MgLaCuAsP (Cm)

This crystal was built from MgLaCuP2 (P3m1; itself a constructed crystal) by replacing 50% of the P by As in an ordered pattern.

Method
VASP relaxed the cell in r2SCAN, with PBE PAW potentials (Mg, P, Cu, As, La), a 500 eV cutoff, Gaussian smearing of 0.02 eV. That geometry also served for the hybrid PBE0 (VASP). A copy was also relaxed with PBEsol (GPAW).

Computing times, on virtual CPUs of a shared Intel Xeon server
Method | k-points | One run
r2SCAN (VASP) | 4×4×4 | not given
r2SCAN (GPAW) | 4×4×4 | 33 min on 8 CPUs
PBEsol (GPAW) | 4×4×4 | 14 min on 6 CPUs
mBJ (VASP) | 4×4×4 | not given
PBE0 (VASP) | 2×2×2 | not given
One run is the wall time to compute the 15-atom cell from scratch, at fixed geometry with those k-points, plus any analysis of its bands, orbitals and charges, which differs between methods.

The formation energy's elemental references include orthorhombic P. PBE0 is a global hybrid on PBE. PBE0 typically makes a semiconductor's gap 0.5 eV too wide.

Properties
Property | Method and value
Band gap (eV) | r2SCAN gives 0.69, PBE0 gives 1.65, PBEsol gives 0.42
Formation energy (eV/atom) | r2SCAN gives −1.043, PBEsol gives −0.879
Volume per atom (Å³) | r2SCAN gives 21.42, PBEsol gives 20.91
Harmonic-mean hole mass (m_e) | r2SCAN gives 0.40, PBEsol gives 0.36

In r2SCAN the gap is indirect; the valence edge is mainly Cu d and As p.

Stability
At 0 K, the machine-learned potential PET-MAD-S 1.6 finds no imaginary vibration in a supercell of 30 atoms. Its r2SCAN energy of mixing from MgLaCuP2 and MgLaCuAs2 in the P3m1 structure is +5 meV/atom.

Structure
The crystal is monoclinic (Cm). Its primitive cell in POSCAR format:
MgLaCuAsP
1.0
0.0053 0.0031 6.9813
-0.0011 7.2902 0.0032
-6.313 3.646 -0.0032
Mg As P Cu La
3 3 3 3 3
Direct
0.3989 0.3328 0.0079
0.4044 0.6724 0.3276
0.3989 0.9921 0.6672
0.7614 0.3339 0.9987
0.7614 0.0013 0.6661
0.2788 0.3331 0.6669
0.7608 0.6669 0.3331
0.2778 0.6662 0.0013
0.2778 0.9987 0.3338
0.6623 0.3474 0.6526
0.6523 0.6672 0.0125
0.6523 0.9875 0.3328
0.002 0.9946 0.0054
0.0018 0.3373 0.3314
0.0018 0.6686 0.6627